Relaxed structures from a DFT study of H on O's site in a stack of amorphous HfO2 between TiN(001) electrodes with 5.2 more O per nm²

They can include metastable forms and reference structures, such as a clean host or a free molecule. Learned potentials proposed many of the starting structures, and made any amorphous part.

A periodic cell (HHf53N65O117Ti65), relaxed in r2SCAN:
301
Lattice="10.79 0 0 0 10.79 0 0.7237 -0.3621 28.615" pbc="T T T"
N 2.103 10.204 0.015
Ti 4.346 10.662 0.011
N 3.895 1.892 0.126
Ti 10.092 3.114 0.053
N 9.681 5.197 0.072
N 3.006 6.055 0.084
N 7.21 6.864 0.117
Ti 2.511 8.136 0.067
N 8.863 9.355 0.111
N 6.343 0.241 0.198
N 10.475 1.073 0.221
N 7.989 2.709 0.219
N 1.363 3.529 0.192
N 5.546 4.393 0.176
N 0.521 7.691 0.16
N 4.761 8.557 0.154
Ti 6.404 0.256 2.23
N 8.427 0.638 2.206
Ti 10.453 1.018 2.234
N 1.782 1.472 2.19
Ti 3.906 1.901 2.219
N 5.942 2.302 2.199
Ti 7.973 2.707 2.221
N 10.079 3.132 2.194
Ti 1.386 3.527 2.24
N 3.452 3.964 2.164
Ti 5.538 4.36 2.211
N 7.609 4.794 2.187
Ti 9.671 5.225 2.238
N 0.952 5.621 2.185
Ti 3.021 6.039 2.207
N 5.117 6.462 2.175
Ti 7.215 6.868 2.223
N 9.254 7.283 2.184
Ti 0.496 7.73 2.203
N 2.605 8.127 2.156
Ti 4.716 8.54 2.189
N 6.79 8.948 2.181
Ti 8.877 9.362 2.205
N 0.112 9.778 2.235
Ti 2.125 10.194 2.189
N 4.268 10.606 2.182
N 6.359 0.228 4.326
N 10.495 1.06 4.339
Ti 1.782 1.476 4.345
N 3.867 1.891 4.309
Ti 5.943 2.298 4.34
N 8.011 2.714 4.343
Ti 10.08 3.138 4.305
N 1.371 3.553 4.327
Ti 3.446 3.962 4.286
N 5.526 4.371 4.322
Ti 7.615 4.786 4.327
N 9.671 5.21 4.327
Ti 0.936 5.617 4.322
N 3.032 6.034 4.302
Ti 5.122 6.455 4.332
N 7.19 6.867 4.307
Ti 9.253 7.28 4.349
N 0.536 7.699 4.327
Ti 2.625 8.113 4.283
N 4.696 8.524 4.282
Ti 6.77 8.944 4.315
N 8.841 9.363 4.328
N 2.193 10.188 4.287
Ti 4.275 10.595 4.335
Ti 8.424 0.65 4.361
Ti 0.119 9.779 4.379
Ti 6.409 0.243 6.412
Ti 10.452 1.089 6.434
Ti 3.897 1.952 6.398
Ti 1.369 3.562 6.416
Ti 5.534 4.336 6.43
Ti 9.675 5.178 6.435
Ti 3.017 5.993 6.393
N 5.117 6.425 6.428
Ti 7.208 6.872 6.401
Ti 0.543 7.696 6.44
N 2.618 8.103 6.443
Ti 4.706 8.488 6.372
Ti 2.164 10.173 6.389
N 4.283 10.602 6.425
N 8.428 0.649 6.507
N 1.786 1.482 6.471
N 5.945 2.29 6.476
Ti 7.996 2.71 6.467
N 10.086 3.139 6.459
N 3.45 3.958 6.458
N 7.602 4.785 6.481
N 0.947 5.624 6.469
N 9.263 7.292 6.496
N 6.765 8.941 6.476
Ti 8.838 9.376 6.451
N 10.91 9.783 6.498
Ti 4.282 10.582 8.35
N 3.011 5.997 8.44
N 10.534 1.089 8.522
Ti 1.792 1.52 8.49
N 3.86 1.863 8.479
N 7.994 2.724 8.528
N 5.555 4.303 8.55
N 9.648 5.217 8.495
Ti 5.13 6.423 8.502
N 7.192 6.867 8.463
N 4.681 8.511 8.471
N 2.252 10.195 8.483
N 6.323 0.207 8.569
N 1.388 3.546 8.556
Ti 9.191 7.339 8.643
N 0.579 7.747 8.575
Ti 2.675 8.091 8.588
N 8.804 9.371 8.556
Ti 10.972 9.835 8.622
Ti 7.641 4.776 8.685
Ti 0.97 5.594 8.686
Ti 8.436 0.652 8.808
Ti 6.688 8.91 8.759
Ti 5.878 2.243 8.873
Ti 10.087 3.136 8.916
Ti 3.423 3.956 8.85
O 5.034 6.114 10.342
H 2.451 0.28 10.361
O 0.697 5.785 10.49
O 2.749 7.986 10.5
O 0.329 9.824 10.534
O 8.636 0.832 10.564
O 9.985 3.424 10.631
O 7.643 4.914 10.595
O 9.359 7.42 10.575
O 6.389 8.544 10.62
O 2.116 1.121 10.732
O 5.575 2.333 10.664
O 3.618 3.837 10.655
Hf 0.733 7.835 11.173
Hf 5.78 4.411 11.312
Hf 9.646 5.309 11.555
Hf 4.49 7.6 11.6
Hf 7.976 8.547 11.919
Hf 3.567 2.281 12.172
Hf 0.787 0.077 12.254
Hf 8.333 1.443 12.441
O 7.274 10.489 12.371
O 7.171 3.032 12.56
O 5.615 6.139 12.679
O 10.925 6.671 12.666
O 1.615 9.103 12.668
O 9.75 9.135 12.735
O 8.35 6.619 12.82
O 3.073 6.848 12.895
O 4.489 9.133 12.903
O 10.31 1.461 13.022
O 2.287 3.582 13.053
O 4.756 3.767 13.073
O 2.339 0.989 13.228
O 9.98 4.278 13.191
O 4.83 1.247 13.6
O 6.957 8.384 13.708
Hf 3.308 5.234 14.027
Hf 6.056 10.205 14.012
Hf 9.795 7.55 14.122
Hf 0.558 3.309 14.171
Hf 2.844 8.629 14.256
O 7.427 1.172 14.45
Hf 6.694 6.381 14.402
Hf 6.222 2.899 14.469
O 7.407 4.531 14.729
O 1.536 4.979 15.032
O 0.821 7.842 14.994
Hf 3.251 0.98 15.239
O 4.941 5.26 15.235
O 4.357 9.879 15.239
O 1.845 10.156 15.23
O 8.595 6.547 15.532
O 3.195 6.998 15.486
O 9.255 8.955 15.505
O 1.677 2.178 15.646
O 10.079 0.729 15.876
O 4.726 2.439 15.905
O 10.11 3.375 15.853
O 6.819 9.986 15.991
O 6.198 7.36 16.171
Hf 10.984 9.622 16.309
O 7.345 2.764 16.448
Hf 8.678 4.611 16.415
Hf 8.179 0.777 16.524
Hf 1.349 6.522 16.585
Hf 4.58 6.414 17.086
Hf 7.893 8.25 17.055
O 3.521 0.435 17.212
Hf 11.124 2.07 17.214
O 10.476 5.559 17.224
Hf 5.079 9.839 17.304
O 0.625 8.104 17.547
Hf 5.658 2.764 17.717
O 4.006 8.261 17.656
O 8.974 9.929 17.755
O 0.755 0.12 17.868
O 6.444 0.808 17.916
O 5.767 4.774 17.861
O 2.742 5.822 17.878
O 9.31 1.706 18.144
O 8.171 6.682 18.269
O 8.397 4.329 18.374
O 6.499 8.874 18.486
O 1.746 2.247 18.647
Hf 2.625 0.423 19.056
Hf 9.934 5.909 19.15
O 4.507 2.036 19.245
O 10.674 3.929 19.437
O 4.918 6.497 19.369
O 4.543 10.239 19.441
Hf 10.062 10.488 19.433
Hf 6.853 5.478 19.612
O 6.792 2.856 19.665
Hf 8.868 2.861 19.879
O 9.662 8.363 19.871
Hf 6.27 0.666 19.999
Hf 2.921 6.106 20.015
O 0.926 6.546 19.986
O 1.297 9.899 19.975
O 2.944 4.108 20.145
O 8.301 0.672 20.343
Hf 5.243 8.368 20.274
O 10.581 1.51 20.48
Hf 1.274 2.959 20.639
O 7.138 7.294 20.587
O 8.657 5.069 20.651
O 3.058 8.019 20.78
O 2.649 1.332 20.873
Hf 4.456 3.04 21.03
Hf 0.778 8.314 21.084
O 5.65 4.666 21.331
O 6.423 9.762 21.272
Hf 8.485 8.458 21.633
O 10.142 9.89 21.574
O 5.515 1.435 21.756
O 8.904 2.88 21.982
O 0.581 4.317 22.04
O 2.978 5.911 22.138
O 9.887 7.124 22.112
O 5.216 7.417 22.158
Hf 9.571 0.961 22.369
O 3.871 9.987 22.405
O 3.008 2.998 22.546
Hf 9.436 4.988 22.677
Hf 2.722 0.806 22.876
O 0.7 1.393 22.992
O 1.401 8.356 23.024
O 8.142 10.306 22.964
Hf 3.47 7.855 23.076
Hf 5.801 -0.167 23.175
Hf 5.87 5.607 23.177
O 7.731 6.007 23.195
Hf 2.009 4.731 23.473
O 4.229 1.157 24.21
O 10.894 5.733 24.189
O 6.425 3.776 24.252
O 6.818 1.127 24.406
O 9.297 3.88 24.418
O 3.947 4.506 24.396
O 6.577 9.187 24.448
O 9.444 1.174 24.53
O 1.862 -0.057 24.57
O 2.416 6.609 24.615
O 4.962 6.8 24.569
O 9.652 8.819 24.588
O 4.041 9.089 24.677
O 1.219 3.339 24.839
Hf 11.222 7.705 24.778
Hf 4.884 2.823 25.113
Hf 8.308 10.156 25.126
Hf 11.402 1.445 25.223
Hf 7.931 2.615 25.253
Hf 10.505 4.6 25.96
Hf 5.591 8.259 25.956
Hf 3.678 5.771 26.074
Hf 2.957 9.916 26.108
O 1.233 8.82 26.364
O 6.246 2.52 26.572
O 10.18 6.659 26.559
O 10.249 -0.206 26.729
O 2.275 1.042 26.736
O 8.085 0.967 26.735
O 8.493 4.197 26.729
O 1.697 5.232 26.745
O 7.514 8.8 26.721
O 10.645 2.658 26.798
O 4.036 3.768 26.755
O 5.699 6.236 26.782
O 3.601 7.798 26.804
O 4.954 10.141 26.783
Ti 11.36 9.547 28.051
Ti 9.137 0.379 28.218
Ti 6.728 1.892 28.246
Ti 10.01 6.866 28.37
Ti 8.302 4.418 28.52
Ti 2.466 1.134 28.574
Ti 4.178 3.575 28.608
Ti 1.678 5.231 28.585
Ti 5.9 6.097 28.578
Ti 7.536 8.603 28.556

A periodic cell (HHf53N65O117Ti65), relaxed in r2SCAN:
301
Lattice="10.79 0 0 0 10.79 0 0.7237 -0.3621 28.615" pbc="T T T"
Ti 10.074 3.12 0.05
N 2.09 10.204 0.024
Ti 4.333 10.666 0.018
N 3.883 1.9 0.134
N 9.668 5.202 0.085
N 2.993 6.059 0.106
N 7.195 6.871 0.125
Ti 2.483 8.15 0.065
N 8.845 9.359 0.119
N 6.33 0.248 0.205
N 10.455 1.08 0.227
N 7.976 2.717 0.225
N 1.349 3.534 0.196
N 5.532 4.397 0.182
N 0.506 7.702 0.165
N 4.748 8.567 0.17
Ti 6.382 0.264 2.238
N 8.409 0.645 2.217
Ti 10.441 1.024 2.241
N 1.767 1.476 2.186
Ti 3.89 1.904 2.229
N 5.927 2.307 2.214
Ti 7.964 2.712 2.231
N 10.064 3.138 2.201
N 3.438 3.97 2.175
Ti 5.525 4.366 2.225
N 7.594 4.8 2.196
Ti 9.655 5.231 2.247
N 0.937 5.628 2.191
Ti 3.006 6.043 2.221
N 5.101 6.469 2.186
Ti 7.202 6.875 2.234
N 9.239 7.29 2.192
Ti 0.477 7.735 2.217
N 2.59 8.134 2.164
Ti 4.706 8.55 2.202
N 6.772 8.956 2.191
Ti 8.855 9.37 2.218
N 0.097 9.785 2.243
Ti 2.114 10.207 2.208
N 4.253 10.614 2.183
Ti 1.367 3.532 2.252
N 6.34 0.236 4.345
Ti 1.765 1.479 4.317
N 3.848 1.896 4.329
Ti 10.065 3.133 4.321
N 1.357 3.554 4.35
Ti 3.435 3.964 4.309
N 5.509 4.377 4.335
Ti 7.591 4.79 4.34
N 9.656 5.215 4.334
Ti 0.93 5.623 4.32
N 3.015 6.041 4.312
Ti 5.096 6.46 4.339
N 7.172 6.875 4.316
N 0.52 7.708 4.332
Ti 2.603 8.125 4.306
N 4.677 8.536 4.302
Ti 6.752 8.957 4.33
N 8.824 9.371 4.339
N 2.178 10.199 4.306
Ti 4.258 10.611 4.337
Ti 8.41 0.656 4.371
N 10.481 1.066 4.355
Ti 5.928 2.303 4.354
N 7.994 2.72 4.354
Ti 9.242 7.293 4.358
Ti 10.887 9.793 4.38
Ti 3.845 1.907 6.444
Ti 1.366 3.539 6.441
Ti 5.513 4.33 6.437
Ti 9.67 5.186 6.441
Ti 2.99 6.005 6.402
N 5.094 6.441 6.436
Ti 7.188 6.881 6.408
Ti 0.522 7.713 6.439
Ti 4.679 8.541 6.398
Ti 2.182 10.222 6.416
Ti 6.338 0.248 6.452
N 8.41 0.654 6.509
Ti 10.488 1.096 6.463
N 1.773 1.489 6.484
N 5.921 2.295 6.493
Ti 7.992 2.706 6.476
N 10.075 3.14 6.474
N 3.433 3.959 6.471
N 7.585 4.79 6.482
N 0.935 5.625 6.471
N 9.244 7.3 6.495
N 2.597 8.118 6.456
N 6.742 8.953 6.487
Ti 8.799 9.392 6.456
N 10.896 9.793 6.502
N 4.261 10.612 6.458
N 2.993 6.01 8.446
N 10.531 1.091 8.535
N 3.834 1.885 8.508
N 7.975 2.73 8.525
N 5.545 4.328 8.542
N 9.636 5.221 8.486
Ti 5.109 6.436 8.507
N 7.175 6.873 8.458
N 0.542 7.742 8.549
N 4.653 8.513 8.495
N 2.203 10.209 8.482
N 6.318 0.22 8.573
N 1.379 3.552 8.564
Ti 2.627 8.096 8.616
N 8.785 9.374 8.556
Ti 10.944 9.842 8.648
Ti 4.239 10.594 8.601
Ti 7.621 4.788 8.685
Ti 0.946 5.61 8.727
Ti 9.189 7.34 8.651
Ti 8.404 0.654 8.816
Ti 1.807 1.504 8.836
Ti 3.412 3.982 8.85
Ti 6.678 8.915 8.794
Ti 5.878 2.263 8.884
Ti 10.077 3.135 8.9
O 5.045 6.169 10.346
H 4.198 10.624 10.401
O 0.671 5.792 10.5
O 2.654 7.966 10.493
O 0.28 9.817 10.524
O 8.608 0.845 10.551
O 9.964 3.411 10.609
O 3.654 3.914 10.649
O 7.632 4.915 10.585
O 9.333 7.373 10.571
O 6.402 8.537 10.608
O 1.983 1.447 10.727
O 5.58 2.39 10.669
Hf 5.763 4.464 11.314
Hf 0.654 7.859 11.277
Hf 9.627 5.257 11.587
Hf 4.412 7.665 11.564
Hf 7.96 8.461 11.939
Hf 0.992 0.218 12.082
Hf 3.657 2.216 12.059
O 7.372 10.423 12.398
Hf 8.426 1.39 12.466
O 7.254 2.961 12.553
O 1.617 9.156 12.645
O 5.527 6.152 12.703
O 10.917 6.577 12.709
O 9.761 8.934 12.689
O 8.319 6.521 12.833
O 3.024 6.868 12.86
O 4.535 9.087 12.947
O 10.433 1.404 12.961
O 2.372 3.526 13.041
O 4.818 3.733 13.049
O 2.527 0.907 13.186
O 9.982 4.185 13.184
O 4.95 1.215 13.583
O 6.987 8.334 13.741
Hf 3.364 5.233 13.957
Hf 6.103 10.177 14.016
Hf 9.779 7.481 14.145
Hf 0.646 3.325 14.155
Hf 2.842 8.65 14.241
Hf 6.279 2.832 14.424
Hf 6.661 6.351 14.418
O 7.511 1.127 14.457
O 7.399 4.507 14.716
O 1.589 4.983 14.986
O 0.825 7.842 14.973
Hf 3.323 0.975 15.214
O 4.93 5.272 15.239
O 4.393 9.886 15.244
O 1.889 10.155 15.254
O 3.211 7.028 15.475
O 9.268 8.92 15.504
O 1.713 2.148 15.597
O 8.567 6.51 15.557
O 10.161 3.353 15.833
O 10.104 0.701 15.862
O 4.769 2.433 15.881
O 6.845 9.971 16
O 6.2 7.359 16.189
Hf 11.01 9.603 16.285
O 7.385 2.741 16.437
Hf 8.702 4.562 16.382
Hf 8.209 0.755 16.527
Hf 1.377 6.522 16.555
Hf 4.582 6.419 17.083
Hf 7.906 8.24 17.053
O 3.557 0.451 17.209
Hf 11.162 2.038 17.169
O 10.497 5.553 17.185
Hf 5.096 9.838 17.303
O 0.642 8.085 17.535
Hf 5.685 2.769 17.695
O 4.018 8.266 17.681
O 8.995 9.921 17.753
O 0.788 0.099 17.854
O 6.463 0.807 17.909
O 5.785 4.778 17.851
O 2.747 5.826 17.875
O 9.356 1.7 18.138
O 8.425 4.335 18.348
O 8.193 6.7 18.298
O 6.516 8.879 18.493
O 1.755 2.246 18.631
Hf 2.648 0.428 19.043
Hf 9.965 5.906 19.112
O 4.531 2.055 19.232
O 10.695 3.946 19.435
O 4.933 6.496 19.371
O 4.561 10.252 19.443
Hf 10.087 10.502 19.422
O 6.824 2.859 19.645
Hf 6.879 5.492 19.597
Hf 8.892 2.868 19.863
O 9.683 8.389 19.873
Hf 6.292 0.677 19.984
Hf 2.932 6.12 20.008
O 0.935 6.557 19.99
O 1.316 9.912 19.977
O 2.958 4.121 20.138
O 8.322 0.679 20.336
Hf 5.26 8.375 20.262
O 10.6 1.523 20.482
Hf 1.289 2.971 20.623
O 8.68 5.079 20.634
O 7.15 7.302 20.593
O 3.071 8.028 20.783
O 2.671 1.344 20.864
Hf 4.47 3.05 21.018
Hf 0.788 8.328 21.08
O 5.669 4.667 21.328
O 6.44 9.772 21.264
Hf 8.499 8.477 21.616
O 10.162 9.91 21.581
O 5.537 1.451 21.744
O 8.916 2.892 21.972
O 0.592 4.32 22.036
O 2.991 5.918 22.137
O 9.893 7.144 22.123
O 5.229 7.426 22.159
Hf 9.584 0.974 22.364
O 3.893 9.996 22.416
O 3.023 3.006 22.544
Hf 9.443 4.995 22.662
Hf 2.734 0.817 22.869
O 0.71 1.41 22.997
O 1.411 8.371 23.025
O 8.147 10.319 22.964
Hf 3.481 7.862 23.071
Hf 5.825 -0.143 23.151
Hf 5.88 5.618 23.165
O 7.741 6.001 23.192
Hf 2.017 4.737 23.463
O 4.241 1.168 24.203
O 10.894 5.742 24.188
O 6.428 3.786 24.257
O 6.83 1.143 24.403
O 9.302 3.885 24.415
O 3.946 4.51 24.402
O 9.451 1.181 24.534
O 6.561 9.214 24.455
O 1.869 -0.039 24.57
O 2.415 6.609 24.614
O 4.967 6.803 24.571
O 9.645 8.826 24.596
O 4.012 9.076 24.693
O 1.225 3.356 24.846
Hf 11.221 7.716 24.756
Hf 4.887 2.832 25.108
Hf 8.306 10.169 25.125
Hf 11.409 1.464 25.215
Hf 7.934 2.627 25.252
Hf 5.577 8.268 25.95
Hf 10.502 4.612 25.955
Hf 3.669 5.775 26.071
Hf 2.942 9.925 26.112
O 1.22 8.826 26.361
O 6.242 2.528 26.575
O 10.171 6.664 26.566
O 10.228 -0.214 26.741
O 2.257 1.046 26.747
O 8.077 0.976 26.741
O 8.487 4.211 26.732
O 7.501 8.803 26.726
O 10.635 2.668 26.798
O 4.029 3.773 26.761
O 1.69 5.241 26.756
O 5.684 6.246 26.795
O 3.588 7.795 26.819
O 4.939 10.145 26.79
Ti 11.343 9.548 28.048
Ti 9.122 0.381 28.224
Ti 6.72 1.901 28.245
Ti 10 6.872 28.37
Ti 8.286 4.426 28.521
Ti 2.446 1.141 28.588
Ti 4.171 3.574 28.604
Ti 1.67 5.23 28.596
Ti 5.878 6.104 28.589
Ti 7.525 8.605 28.555

A periodic cell (HHf53N65O117Ti65), relaxed in r2SCAN:
301
Lattice="10.79 0 0 0 10.79 0 0.7237 -0.3621 28.615" pbc="T T T"
N 2.096 10.209 0.015
Ti 4.337 10.67 0.014
N 3.891 1.903 0.134
Ti 10.085 3.123 0.051
N 9.672 5.207 0.078
N 2.997 6.062 0.091
N 7.2 6.874 0.118
Ti 2.497 8.148 0.067
N 8.852 9.364 0.115
N 6.332 0.252 0.205
N 10.462 1.083 0.224
N 7.979 2.717 0.226
N 1.353 3.539 0.19
N 5.537 4.399 0.183
N 0.509 7.705 0.16
N 4.753 8.567 0.159
Ti 6.393 0.266 2.233
N 8.415 0.65 2.214
Ti 10.445 1.027 2.238
N 1.773 1.481 2.184
Ti 3.899 1.913 2.223
N 5.934 2.312 2.231
Ti 7.965 2.72 2.227
N 10.069 3.143 2.197
Ti 1.373 3.534 2.247
N 3.443 3.973 2.17
Ti 5.53 4.371 2.214
N 7.6 4.803 2.19
Ti 9.661 5.238 2.239
N 0.942 5.632 2.186
Ti 3.011 6.046 2.209
N 5.106 6.471 2.178
Ti 7.205 6.879 2.228
N 9.245 7.294 2.187
Ti 0.485 7.742 2.206
N 2.594 8.137 2.157
Ti 4.705 8.55 2.191
N 6.779 8.962 2.184
Ti 8.867 9.373 2.207
N 0.102 9.789 2.235
Ti 2.116 10.209 2.196
N 4.258 10.617 2.188
N 6.349 0.236 4.329
N 10.488 1.071 4.349
Ti 1.768 1.484 4.316
N 3.85 1.902 4.313
N 8.006 2.726 4.345
Ti 10.076 3.146 4.313
N 1.361 3.561 4.342
Ti 3.43 3.975 4.293
N 5.515 4.386 4.321
Ti 7.607 4.802 4.327
N 9.662 5.221 4.329
Ti 0.925 5.632 4.315
N 3.019 6.047 4.303
Ti 5.105 6.47 4.335
N 7.179 6.88 4.308
N 0.525 7.712 4.326
Ti 2.609 8.125 4.287
N 4.684 8.538 4.286
Ti 6.76 8.957 4.319
N 8.831 9.375 4.332
N 2.182 10.202 4.293
Ti 4.263 10.608 4.344
Ti 8.421 0.66 4.365
Ti 5.935 2.307 4.394
Ti 9.248 7.295 4.352
Ti 10.897 9.791 4.379
Ti 6.398 0.231 6.422
Ti 3.827 1.954 6.409
Ti 1.359 3.55 6.431
Ti 5.524 4.375 6.424
Ti 9.67 5.197 6.438
Ti 2.992 6.004 6.394
N 5.1 6.447 6.416
Ti 7.201 6.891 6.399
Ti 0.529 7.717 6.437
N 2.6 8.12 6.445
Ti 4.682 8.505 6.378
Ti 2.15 10.213 6.394
N 4.269 10.614 6.439
N 8.424 0.66 6.51
Ti 10.482 1.096 6.457
N 1.775 1.494 6.488
N 5.932 2.303 6.502
Ti 8.022 2.721 6.46
N 10.084 3.15 6.472
N 3.436 3.972 6.469
N 7.595 4.798 6.479
N 0.936 5.633 6.469
N 9.253 7.305 6.494
N 6.754 8.953 6.479
Ti 8.825 9.396 6.457
N 10.898 9.796 6.5
N 2.994 6.018 8.439
Ti 4.256 10.598 8.374
N 10.536 1.096 8.544
N 3.848 1.887 8.479
N 7.991 2.734 8.52
N 5.55 4.343 8.544
N 9.638 5.231 8.493
Ti 5.12 6.443 8.471
N 7.18 6.877 8.461
N 4.657 8.53 8.474
N 2.227 10.21 8.473
N 6.317 0.216 8.572
Ti 5.894 2.278 8.554
N 1.395 3.554 8.565
Ti 9.185 7.341 8.64
N 0.555 7.751 8.56
Ti 2.639 8.112 8.597
N 8.792 9.383 8.559
Ti 10.952 9.849 8.635
Ti 7.632 4.792 8.691
Ti 0.957 5.623 8.716
Ti 8.413 0.664 8.832
Ti 1.844 1.499 8.758
Ti 3.415 3.978 8.814
Ti 6.673 8.936 8.766
Ti 10.097 3.139 8.892
O 5.008 6.193 10.329
O 0.687 5.809 10.499
O 2.68 8.018 10.499
O 0.279 9.829 10.529
O 8.588 0.858 10.581
O 10.006 3.431 10.603
O 3.692 3.903 10.636
O 7.607 4.89 10.603
O 9.326 7.372 10.573
O 6.356 8.563 10.607
O 2.147 1.361 10.72
O 5.514 2.285 10.724
H 6.275 1.917 11.204
Hf 0.657 7.871 11.245
Hf 5.699 4.538 11.282
Hf 9.64 5.264 11.57
Hf 4.411 7.66 11.582
Hf 7.929 8.428 11.926
Hf 1.043 0.226 12.057
Hf 3.615 2.282 12.112
O 7.331 10.396 12.395
Hf 8.493 1.275 12.538
O 7.268 2.787 12.535
O 5.546 6.159 12.675
O 10.916 6.605 12.695
O 9.701 8.955 12.707
O 1.6 9.167 12.652
O 8.316 6.519 12.834
O 3.031 6.874 12.883
O 4.486 9.153 12.9
O 10.505 1.421 12.97
O 2.351 3.585 13.045
O 4.843 3.757 13.051
O 2.515 0.948 13.228
O 9.987 4.206 13.184
O 4.948 1.215 13.586
O 6.928 8.31 13.732
Hf 3.338 5.253 13.999
Hf 6.084 10.157 14.028
Hf 9.771 7.485 14.135
Hf 0.624 3.313 14.158
Hf 2.821 8.657 14.252
Hf 6.289 2.79 14.422
Hf 6.661 6.33 14.425
O 7.515 1.066 14.49
O 7.399 4.473 14.674
O 1.568 4.982 15.01
O 0.817 7.846 14.978
Hf 3.315 0.974 15.238
O 4.931 5.282 15.241
O 4.379 9.865 15.246
O 1.878 10.157 15.269
O 8.555 6.489 15.546
O 3.197 7.021 15.481
O 9.25 8.907 15.51
O 1.716 2.158 15.615
O 10.15 3.339 15.827
O 10.095 0.694 15.864
O 4.774 2.426 15.881
O 6.827 9.944 16.018
O 6.2 7.338 16.198
Hf 10.993 9.596 16.292
O 7.38 2.727 16.427
Hf 8.693 4.546 16.375
Hf 8.201 0.732 16.547
Hf 1.362 6.518 16.566
Hf 4.576 6.414 17.095
Hf 7.896 8.226 17.064
O 3.555 0.443 17.219
Hf 11.156 2.03 17.18
O 10.483 5.54 17.183
Hf 5.09 9.826 17.316
O 0.616 8.077 17.542
Hf 5.686 2.762 17.704
O 4.005 8.259 17.681
O 8.99 9.908 17.759
O 0.779 0.091 17.857
O 6.46 0.799 17.918
O 5.78 4.771 17.853
O 2.737 5.82 17.878
O 9.348 1.691 18.141
O 8.419 4.321 18.341
O 8.186 6.688 18.306
O 6.506 8.864 18.502
O 1.75 2.235 18.638
Hf 2.639 0.417 19.053
Hf 9.958 5.891 19.115
O 4.527 2.049 19.235
O 10.691 3.934 19.434
O 4.924 6.49 19.373
O 4.555 10.243 19.449
Hf 10.08 10.491 19.433
O 6.819 2.854 19.647
Hf 6.872 5.484 19.604
Hf 8.888 2.861 19.867
O 9.669 8.389 19.88
Hf 6.285 0.668 19.996
Hf 2.922 6.111 20.015
O 0.925 6.549 19.99
O 1.308 9.902 19.982
O 2.95 4.112 20.139
O 8.315 0.671 20.339
Hf 5.251 8.366 20.277
O 10.594 1.515 20.485
Hf 1.285 2.961 20.635
O 8.673 5.068 20.632
O 7.142 7.293 20.601
O 3.063 8.021 20.785
O 2.666 1.335 20.868
Hf 4.461 3.044 21.023
Hf 0.778 8.318 21.089
O 5.661 4.661 21.331
O 6.433 9.764 21.272
Hf 8.49 8.472 21.626
O 10.158 9.902 21.589
O 5.531 1.445 21.75
O 8.911 2.886 21.973
O 0.586 4.316 22.038
O 2.982 5.912 22.137
O 9.887 7.135 22.12
O 5.219 7.418 22.162
Hf 9.579 0.969 22.37
O 3.884 9.992 22.412
O 3.01 3.001 22.541
Hf 9.44 4.991 22.666
Hf 2.728 0.81 22.874
O 0.707 1.405 22.996
O 1.405 8.363 23.028
O 8.142 10.319 22.966
Hf 3.474 7.858 23.078
Hf 5.814 -0.153 23.167
Hf 5.873 5.61 23.172
O 7.735 5.998 23.192
Hf 2.01 4.734 23.47
O 4.235 1.166 24.205
O 10.893 5.738 24.187
O 6.425 3.782 24.258
O 6.824 1.136 24.41
O 9.298 3.884 24.415
O 3.945 4.509 24.398
O 9.448 1.18 24.534
O 6.57 9.2 24.451
O 1.866 -0.047 24.571
O 2.415 6.611 24.615
O 4.963 6.802 24.571
O 9.647 8.825 24.593
O 4.027 9.086 24.686
O 1.221 3.348 24.844
Hf 11.217 7.712 24.772
Hf 4.883 2.83 25.112
Hf 8.306 10.166 25.129
Hf 11.406 1.456 25.223
Hf 7.932 2.624 25.256
Hf 10.501 4.609 25.957
Hf 5.583 8.266 25.953
Hf 3.672 5.776 26.074
Hf 2.949 9.923 26.113
O 1.225 8.826 26.363
O 6.242 2.528 26.574
O 10.172 6.665 26.559
O 10.239 -0.204 26.735
O 2.265 1.047 26.741
O 8.08 0.977 26.742
O 8.489 4.206 26.732
O 1.69 5.241 26.749
O 7.505 8.811 26.725
O 10.636 2.667 26.799
O 4.032 3.773 26.758
O 5.692 6.244 26.787
O 3.594 7.8 26.809
O 4.947 10.149 26.787
Ti 11.354 9.55 28.053
Ti 9.132 0.385 28.222
Ti 6.721 1.902 28.244
Ti 10.002 6.876 28.368
Ti 8.294 4.429 28.525
Ti 2.452 1.143 28.585
Ti 4.168 3.582 28.609
Ti 1.67 5.236 28.59
Ti 5.89 6.107 28.582
Ti 7.528 8.608 28.558
